Relaxed structures: I41/a CaWO4(001) on C2/c Y2MoO6(010)

3 cells of CaWO4(001) on 1 of Y2MoO6(010), with [100] along [001]; the film is strained by +2.3% and −1.3% in the plane and +0.0% along its normal. The learned potential PET-MAD placed the film on the substrate, for up to three pairs of terminations. DFT then relaxed up to 6 Å on each side of the interface, with the rest of the substrate held and the rest of the film rigid, and the same atoms of each slab alone.

The interface (21 Ca, 16 Mo, 180 O, 21 W and 32 Y atoms), relaxed in r2SCAN+rVV10:
270
Lattice="5.3349 0 0 0.2295 15.4876 0 0 0 56" pbc="T T F"
O 2.655 1.366 7.547
O 0.233 14.112 7.55
O 3.098 6.318 7.553
O 5.146 9.162 7.551
O 5.03 4.219 7.776
O 3.21 11.257 7.78
Y 4.002 -0.001 8.457
Y 1.408 2.579 8.594
Y 1.492 12.906 8.594
Mo 3.98 5.308 8.685
Mo 4.264 10.169 8.684
Y 1.456 7.74 8.826
O 2.839 4.1 9.455
O 5.406 11.378 9.452
O 5.296 6.224 9.569
O 2.955 9.25 9.575
O 0.094 1.167 9.698
O 2.806 14.321 9.7
O 2.697 6.583 10.168
O 0.216 8.896 10.169
O 2.828 1.614 10.355
O 5.408 13.868 10.356
O 0.17 3.559 10.518
O 2.731 11.927 10.516
Y 1.333 0 11.209
Mo 4.236 2.438 11.163
Mo 3.996 13.052 11.165
Y 1.63 5.154 11.459
Y 4.116 7.745 11.511
Y 1.266 10.335 11.46
O 3.411 3.648 12.18
O 4.821 11.84 12.18
O 4.881 1.24 12.317
O 3.35 14.248 12.319
O 0.159 6.322 12.516
O 2.737 9.167 12.518
O 2.831 6.325 12.937
O 5.401 9.163 12.937
O 2.194 1.238 13.078
O 0.703 14.25 13.078
O 0.738 3.647 13.295
O 2.159 11.84 13.295
Y 1.448 7.744 13.919
Y 4.282 5.131 14.011
Y 3.95 10.356 14.011
Y 4.001 0 14.22
Mo 1.553 2.388 14.29
Mo 1.344 13.099 14.29
O 2.78 3.549 14.984
O 5.452 11.939 14.984
O 0.153 1.635 15.157
O 2.744 13.852 15.157
O 5.384 6.614 15.329
O 2.848 8.874 15.329
O 2.733 1.13 15.634
O 5.499 14.358 15.634
O 2.629 6.108 15.806
O 0.268 9.379 15.806
O 5.337 4.195 15.979
O 2.895 11.293 15.979
Mo 1.23 5.355 16.673
Y 4.116 7.744 16.743
Mo 1.668 10.132 16.673
Y 1.334 0 17.044
Y 3.835 2.612 16.952
Y 4.397 12.875 16.952
O 2.045 4.096 17.668
O 0.852 11.391 17.668
O 0.588 6.506 17.885
O 2.309 8.982 17.885
O 5.286 1.419 18.026
O 2.946 14.069 18.026
O 2.619 1.419 18.427
O 0.278 14.069 18.427
O 3.255 6.506 18.568
O 4.976 8.982 18.568
O 4.712 4.096 18.785
O 3.52 11.391 18.785
Y 4.001 0 19.409
Y 1.167 2.612 19.501
Y 1.73 12.875 19.501
Y 1.448 7.744 19.71
Mo 3.897 5.355 19.78
Mo 4.335 10.132 19.78
O 2.67 4.195 20.474
O 0.227 11.293 20.474
O 5.296 6.108 20.647
O 2.936 9.379 20.647
O 0.066 1.13 20.819
O 2.832 14.358 20.819
O 2.717 6.614 21.124
O 0.18 8.874 21.124
O 2.821 1.635 21.296
O 5.411 13.852 21.296
O 0.113 3.549 21.469
O 2.785 11.939 21.469
Y 1.334 0 22.233
Mo 4.22 2.388 22.163
Mo 4.012 13.099 22.163
Y 1.615 5.131 22.442
Y 1.282 10.356 22.442
Y 4.116 7.744 22.535
O 3.405 3.647 23.158
O 4.827 11.84 23.158
O 4.862 1.238 23.375
O 3.37 14.25 23.375
O 0.172 6.327 23.514
O 2.725 9.159 23.514
O 2.833 6.327 23.923
O 5.4 9.159 23.923
O 2.196 1.251 24.103
O 0.701 14.235 24.102
O 0.766 3.632 24.26
O 2.132 11.854 24.259
Y 4.3 5.156 24.979
Y 1.449 7.743 24.967
Y 3.932 10.329 24.979
Y 4.001 -0.001 25.207
Mo 1.585 2.429 25.296
Mo 1.311 13.056 25.294
O 2.899 3.526 25.927
O 5.336 11.956 25.926
O 0.215 1.566 26.15
O 2.683 13.915 26.15
O 5.349 6.548 26.327
O 2.889 8.932 26.327
O 2.791 1.145 26.667
O 5.442 14.336 26.666
O 2.562 6.242 26.775
O 0.342 9.237 26.775
O 0.285 4.025 26.866
O 2.618 11.454 26.865
Mo 1.29 5.298 27.671
Mo 1.613 10.181 27.672
Y 4.119 7.74 27.763
Y 4.011 2.583 27.902
Y 4.225 12.896 27.902
Y 1.565 15.483 27.901
O 2.462 4.29 28.578
O 0.441 11.189 28.578
O 0.284 6.137 28.875
O 2.619 9.341 28.875
O 5.269 1.184 29.025
O 2.965 14.293 29.024
O 2.478 1.68 29.456
O 0.421 13.797 29.456
O 2.793 6.896 29.589
O 5.444 8.581 29.589
O 5.182 3.585 29.655
O 3.055 11.892 29.655
W 1.118 2.492 30.391
W 1.781 12.983 30.39
W 1.45 7.737 30.488
Ca 4.232 15.481 30.594
Ca 3.948 5.157 30.671
Ca 4.285 10.317 30.672
O 2.034 3.724 31.329
O 0.866 11.75 31.328
O 0.674 6.526 31.529
O 2.227 8.948 31.529
O 0.495 1.378 31.629
O 2.404 14.096 31.628
O 3.205 1.291 32.437
O 5.029 14.182 32.437
O 4.752 3.855 32.467
O 3.306 6.478 32.467
O 4.93 8.995 32.467
O 3.483 11.617 32.467
W 4.006 2.541 33.42
Ca 1.381 5.109 33.374
W 4.117 7.737 33.442
Ca 1.518 10.365 33.374
W 4.227 12.932 33.42
Ca 1.564 15.481 33.412
O 5.289 1.776 34.409
O 2.709 3.347 34.357
O 5.394 6.929 34.395
O 2.837 8.544 34.392
O 0.187 12.126 34.36
O 2.942 13.697 34.406
O 2.728 0.764 35.236
O 5.352 4.385 35.234
O 2.805 5.927 35.236
O 5.429 9.547 35.234
O 2.881 11.089 35.236
O 5.505 14.71 35.234
Ca 1.374 2.573 36.216
W 4.08 5.156 36.227
Ca 1.45 7.736 36.216
W 4.156 10.319 36.227
Ca 1.527 12.898 36.216
W 4.233 15.481 36.227
O 4.846 1.225 37.217
O 3.247 3.913 37.209
O 4.922 6.388 37.217
O 3.323 9.076 37.209
O 4.999 11.55 37.217
O 3.4 14.238 37.209
O 2.179 1.224 38.033
O 0.578 3.914 38.039
O 2.256 6.386 38.033
O 0.654 9.077 38.039
O 2.332 11.549 38.033
O 0.731 14.239 38.039
Ca 4.042 2.573 39.033
W 1.411 5.156 39.022
Ca 4.118 7.736 39.033
W 1.488 10.318 39.022
Ca 4.194 12.898 39.033
W 1.564 15.481 39.022
O 0.061 0.766 40.013
O 2.682 4.382 40.017
O 0.137 5.929 40.013
O 2.758 9.544 40.017
O 0.214 11.091 40.013
O 2.835 14.707 40.017
O 2.646 1.804 40.861
O 0.099 3.345 40.862
O 2.723 6.966 40.861
O 0.175 8.508 40.862
O 2.799 12.129 40.861
O 0.252 13.671 40.862
Ca 4.08 5.155 41.843
Ca 4.156 10.317 41.843
Ca 4.233 15.48 41.843
W 1.374 2.575 41.854
W 1.451 7.737 41.854
W 1.527 12.9 41.854
O 0.541 1.332 42.836
O 2.216 3.806 42.844
O 0.617 6.494 42.836
O 2.293 8.969 42.844
O 0.694 11.657 42.836
O 2.369 14.131 42.844
O 3.213 1.33 43.696
O 4.878 3.814 43.697
O 3.289 6.493 43.696
O 4.954 8.976 43.697
O 3.366 11.655 43.696
O 5.031 14.139 43.697
W 4.042 2.574 44.673
Ca 1.412 5.153 44.691
W 4.118 7.736 44.673
Ca 1.489 10.316 44.691
W 4.195 12.899 44.673
Ca 1.565 15.478 44.691
O 5.291 1.712 45.626
O 2.795 3.438 45.629
O 5.367 6.875 45.626
O 2.872 8.6 45.629
O 5.444 12.037 45.626
O 2.948 13.763 45.629
O 2.706 0.902 46.526
O 5.382 4.248 46.537
O 2.782 6.064 46.526
O 5.458 9.411 46.537
O 2.859 11.227 46.526
O 5.535 14.573 46.537
Ca 1.376 2.573 47.406
W 4.078 5.156 47.426
Ca 1.452 7.735 47.406
W 4.154 10.318 47.426
Ca 1.529 12.898 47.406
W 4.231 15.481 47.426
O 4.899 1.147 48.41
O 3.171 4.009 48.412
O 4.976 6.309 48.41
O 3.248 9.172 48.412
O 5.052 11.472 48.41
O 3.324 14.334 48.412

The strained slab of I41/a CaWO4(001) alone (21 Ca, 84 O and 21 W atoms), relaxed in r2SCAN+rVV10:
126
Lattice="5.3349 0 0 0.2295 15.4876 0 0 0 32" pbc="T T F"
O 2.511 1.678 6.628
O 0.226 3.458 6.628
O 2.588 6.84 6.628
O 0.303 8.621 6.628
O 2.664 12.003 6.628
O 0.379 13.784 6.628
W 1.369 2.568 7.63
Ca 4.076 5.149 7.642
W 1.446 7.731 7.63
Ca 4.152 10.312 7.642
W 1.522 12.894 7.63
Ca 4.229 15.474 7.642
O 0.428 1.297 8.531
O 2.312 3.84 8.529
O 0.504 6.46 8.531
O 2.388 9.003 8.529
O 0.581 11.622 8.531
O 2.465 14.165 8.529
O 3.153 1.318 9.406
O 4.922 3.817 9.407
O 3.23 6.481 9.406
O 4.998 8.98 9.407
O 3.306 11.643 9.406
O 5.075 14.142 9.407
W 4.037 2.567 10.349
W 4.114 7.73 10.349
W 4.19 12.892 10.349
Ca 1.408 5.149 10.364
Ca 1.485 10.311 10.364
Ca 1.561 15.474 10.364
O 5.279 1.765 11.348
O 2.792 3.368 11.344
O 5.356 6.927 11.348
O 2.869 8.53 11.344
O 5.432 12.09 11.348
O 2.945 13.693 11.344
O 2.724 0.755 12.212
O 5.348 4.376 12.21
O 2.801 5.918 12.212
O 5.425 9.539 12.21
O 2.877 11.081 12.212
O 5.501 14.701 12.21
Ca 1.37 2.565 13.192
W 4.076 5.147 13.203
Ca 1.446 7.727 13.192
W 4.152 10.31 13.203
Ca 1.523 12.89 13.192
W 4.229 15.473 13.203
O 4.842 1.216 14.193
O 3.243 3.905 14.185
O 4.918 6.379 14.193
O 3.319 9.067 14.185
O 4.995 11.542 14.193
O 3.396 14.23 14.185
O 2.175 1.215 15.009
O 0.574 3.906 15.015
O 2.252 6.377 15.009
O 0.65 9.068 15.015
O 2.328 11.54 15.009
O 0.727 14.231 15.015
Ca 4.038 2.565 16.009
W 1.407 5.147 15.998
Ca 4.114 7.727 16.009
W 1.484 10.31 15.998
Ca 4.191 12.89 16.009
W 1.56 15.472 15.998
O 0.057 0.757 16.99
O 2.678 4.373 16.993
O 0.134 5.92 16.99
O 2.754 9.536 16.993
O 0.21 11.083 16.99
O 2.831 14.698 16.993
O 2.642 1.795 17.837
O 0.095 3.337 17.839
O 2.719 6.957 17.837
O 0.172 8.499 17.839
O 2.795 12.12 17.837
O 0.248 13.662 17.839
W 1.37 2.566 18.83
Ca 4.076 5.146 18.819
W 1.447 7.729 18.83
Ca 4.152 10.309 18.819
W 1.523 12.891 18.83
Ca 4.229 15.471 18.819
O 0.537 1.323 19.812
O 2.213 3.798 19.82
O 0.614 6.486 19.812
O 2.289 8.96 19.82
O 0.69 11.648 19.812
O 2.366 14.123 19.82
O 3.209 1.321 20.672
O 4.874 3.805 20.673
O 3.285 6.484 20.672
O 4.951 8.968 20.673
O 3.362 11.647 20.672
O 5.027 14.13 20.673
W 4.038 2.565 21.649
W 4.114 7.728 21.649
W 4.191 12.89 21.649
Ca 1.408 5.145 21.667
Ca 1.485 10.307 21.667
Ca 1.562 15.47 21.667
O 5.287 1.704 22.602
O 2.791 3.429 22.605
O 5.364 6.866 22.602
O 2.868 8.591 22.605
O 5.44 12.029 22.602
O 2.944 13.754 22.605
O 2.702 0.893 23.502
O 5.378 4.24 23.513
O 2.778 6.056 23.502
O 5.454 9.402 23.513
O 2.855 11.219 23.502
O 5.531 14.565 23.513
Ca 1.372 2.564 24.383
W 4.074 5.147 24.402
Ca 1.448 7.727 24.383
W 4.151 10.31 24.402
Ca 1.525 12.889 24.383
W 4.227 15.472 24.402
O 4.895 1.138 25.386
O 3.167 4 25.388
O 4.972 6.301 25.386
O 3.244 9.163 25.388
O 5.048 11.463 25.386
O 3.32 14.326 25.388

The interface (21 Ca, 16 Mo, 180 O, 21 W and 32 Y atoms), relaxed in r2SCAN+rVV10:
270
Lattice="5.3349 0 0 0.2295 15.4876 0 0 0 56" pbc="T T F"
O 4.602 1.832 7.484
O 2.706 6.643 7.601
O 0.609 14.278 7.608
O 4.788 4.743 7.741
O 5.028 9.293 7.659
O 3.155 11.379 7.849
Y 4.351 0.043 8.545
Y 0.664 2.935 8.45
Mo 3.601 5.619 8.721
Y 1.6 12.899 8.725
Mo 4.153 10.276 8.818
Y 1.2 7.891 8.898
O 2.533 4.261 9.287
O 5.278 11.563 9.53
O 2.761 9.375 9.615
O 4.951 6.499 9.659
O 2.963 14.338 9.746
O 0.271 1.272 9.94
O 2.461 6.679 10.251
O 5.337 9.118 10.257
O 2.972 1.607 10.369
O 5.512 13.968 10.42
O 5.309 3.725 10.464
O 2.746 11.96 10.612
Mo 4.069 13.094 11.174
Y 1.433 0.011 11.302
Mo 4.267 2.417 11.257
Y 1.59 5.123 11.538
Y 4.075 7.745 11.584
Y 1.263 10.387 11.556
O 3.381 3.644 12.227
O 4.848 11.877 12.23
O 3.409 14.244 12.371
O 4.901 1.254 12.459
O 0.148 6.322 12.579
O 2.721 9.179 12.588
O 2.831 6.325 13.001
O 5.401 9.163 13.001
O 2.194 1.238 13.142
O 0.703 14.25 13.142
O 0.738 3.647 13.359
O 2.159 11.84 13.359
Y 1.448 7.744 13.982
Y 4.282 5.131 14.075
Y 3.95 10.356 14.075
Y 4.001 0 14.284
Mo 1.553 2.388 14.354
Mo 1.344 13.099 14.354
O 2.78 3.549 15.048
O 5.452 11.939 15.048
O 0.153 1.635 15.221
O 2.744 13.852 15.221
O 5.384 6.614 15.393
O 2.848 8.874 15.393
O 2.733 1.13 15.697
O 5.499 14.358 15.697
O 2.629 6.108 15.87
O 0.268 9.379 15.87
O 5.337 4.195 16.042
O 2.895 11.293 16.042
Mo 1.23 5.355 16.737
Mo 1.668 10.132 16.737
Y 4.116 7.744 16.806
Y 3.835 2.612 17.016
Y 4.397 12.875 17.016
Y 1.334 0 17.108
O 2.045 4.096 17.732
O 0.852 11.391 17.732
O 0.588 6.506 17.948
O 2.309 8.982 17.948
O 5.286 1.419 18.089
O 2.946 14.069 18.089
O 2.619 1.419 18.491
O 0.278 14.069 18.491
O 3.255 6.506 18.632
O 4.976 8.982 18.632
O 4.712 4.096 18.849
O 3.52 11.391 18.849
Y 4.001 0 19.473
Y 1.167 2.612 19.565
Y 1.73 12.875 19.565
Mo 3.897 5.355 19.844
Y 1.448 7.744 19.774
Mo 4.335 10.132 19.844
O 2.67 4.195 20.538
O 0.227 11.293 20.538
O 5.296 6.108 20.711
O 2.936 9.379 20.711
O 0.066 1.13 20.883
O 2.832 14.358 20.883
O 2.717 6.614 21.188
O 0.18 8.874 21.188
O 2.821 1.635 21.36
O 5.411 13.852 21.36
O 0.113 3.549 21.533
O 2.785 11.939 21.533
Mo 4.22 2.388 22.227
Mo 4.012 13.099 22.227
Y 1.334 0 22.297
Y 1.615 5.131 22.506
Y 1.282 10.356 22.506
Y 4.116 7.744 22.598
O 3.405 3.647 23.222
O 4.827 11.84 23.222
O 4.862 1.238 23.439
O 3.37 14.25 23.439
O 0.172 6.328 23.578
O 2.725 9.159 23.578
O 2.833 6.327 23.987
O 5.4 9.159 23.987
O 2.196 1.251 24.166
O 0.702 14.236 24.166
O 0.766 3.632 24.324
O 2.132 11.854 24.323
Y 4.301 5.156 25.043
Y 1.449 7.743 25.031
Y 3.932 10.33 25.042
Y 4.002 -0.001 25.271
Mo 1.586 2.43 25.359
Mo 1.312 13.056 25.358
O 2.9 3.526 25.99
O 5.336 11.957 25.99
O 0.216 1.567 26.214
O 2.684 13.916 26.214
O 5.349 6.549 26.391
O 2.889 8.933 26.391
O 2.792 1.146 26.731
O 5.443 14.337 26.73
O 2.562 6.244 26.838
O 0.342 9.238 26.839
O 0.286 4.026 26.929
O 2.618 11.456 26.929
Mo 1.291 5.299 27.735
Mo 1.614 10.182 27.736
Y 4.12 7.741 27.826
Y 4.012 2.584 27.966
Y 4.226 12.897 27.965
Y 1.566 15.485 27.965
O 2.463 4.291 28.641
O 0.442 11.19 28.642
O 0.285 6.139 28.939
O 2.62 9.343 28.939
O 5.271 1.186 29.089
O 2.967 14.294 29.088
O 2.481 1.682 29.52
O 0.423 13.799 29.52
O 5.184 3.587 29.718
O 2.795 6.898 29.653
O 5.446 8.583 29.653
O 3.057 11.893 29.718
W 1.122 2.495 30.454
W 1.784 12.986 30.454
W 1.453 7.741 30.552
Ca 3.953 5.16 30.735
Ca 4.29 10.321 30.735
Ca 4.235 15.484 30.658
O 2.038 3.728 31.392
O 0.869 11.753 31.392
O 0.677 6.529 31.593
O 2.231 8.952 31.593
O 0.499 1.382 31.693
O 2.408 14.099 31.692
O 3.209 1.294 32.5
O 4.756 3.859 32.53
O 3.309 6.481 32.531
O 4.934 8.998 32.53
O 3.487 11.621 32.531
O 5.033 14.185 32.5
Ca 1.385 5.113 33.437
Ca 1.523 10.369 33.437
W 4.011 2.545 33.483
W 4.121 7.74 33.505
W 4.231 12.936 33.484
Ca 1.569 15.485 33.476
O 2.714 3.351 34.42
O 0.192 12.13 34.424
O 5.294 1.78 34.473
O 5.399 6.933 34.459
O 2.841 8.548 34.455
O 2.946 13.701 34.469
O 2.733 0.768 35.299
O 5.357 4.389 35.297
O 2.809 5.931 35.299
O 5.433 9.551 35.297
O 2.886 11.093 35.299
O 5.51 14.714 35.297
Ca 1.379 2.577 36.279
W 4.085 5.16 36.291
Ca 1.455 7.74 36.279
W 4.161 10.322 36.291
Ca 1.531 12.902 36.279
W 4.238 15.485 36.291
O 4.85 1.229 37.281
O 3.251 3.917 37.273
O 4.927 6.391 37.281
O 3.328 9.079 37.273
O 5.003 11.554 37.281
O 3.404 14.242 37.273
O 2.184 1.227 38.096
O 0.583 3.918 38.102
O 2.26 6.39 38.096
O 0.659 9.081 38.102
O 2.337 11.552 38.096
O 0.736 14.243 38.102
Ca 4.046 2.577 39.097
W 1.416 5.16 39.086
Ca 4.123 7.74 39.097
W 1.492 10.322 39.086
Ca 4.199 12.902 39.097
W 1.569 15.485 39.086
O 0.066 0.77 40.077
O 2.686 4.386 40.08
O 0.142 5.933 40.077
O 2.763 9.548 40.08
O 0.219 11.095 40.077
O 2.84 14.711 40.08
O 2.651 1.807 40.924
O 0.104 3.349 40.926
O 2.727 6.97 40.924
O 0.18 8.512 40.926
O 2.804 12.133 40.924
O 0.257 13.674 40.926
W 1.379 2.579 41.918
Ca 4.084 5.159 41.906
W 1.455 7.741 41.918
Ca 4.161 10.321 41.906
W 1.532 12.904 41.918
Ca 4.237 15.484 41.906
O 0.546 1.336 42.9
O 2.221 3.81 42.907
O 0.622 6.498 42.9
O 2.298 8.973 42.907
O 0.699 11.661 42.9
O 2.374 14.135 42.907
O 3.218 1.334 43.759
O 4.883 3.818 43.76
O 3.294 6.496 43.759
O 4.959 8.98 43.76
O 3.371 11.659 43.759
O 5.036 14.143 43.76
W 4.046 2.578 44.737
W 4.123 7.74 44.737
W 4.199 12.903 44.737
Ca 1.417 5.157 44.754
Ca 1.494 10.32 44.754
Ca 1.57 15.482 44.754
O 5.296 1.716 45.689
O 2.8 3.441 45.692
O 5.372 6.879 45.689
O 2.876 8.604 45.692
O 5.449 12.041 45.689
O 2.953 13.767 45.692
O 2.711 0.906 46.589
O 5.386 4.252 46.6
O 2.787 6.068 46.589
O 5.463 9.415 46.6
O 2.864 11.231 46.589
O 5.539 14.577 46.6
Ca 1.38 2.576 47.47
W 4.083 5.16 47.49
Ca 1.457 7.739 47.47
W 4.159 10.322 47.49
Ca 1.533 12.902 47.47
W 4.236 15.485 47.49
O 4.904 1.15 48.474
O 3.176 4.013 48.476
O 4.98 6.313 48.474
O 3.252 9.175 48.476
O 5.057 11.475 48.474
O 3.329 14.338 48.476
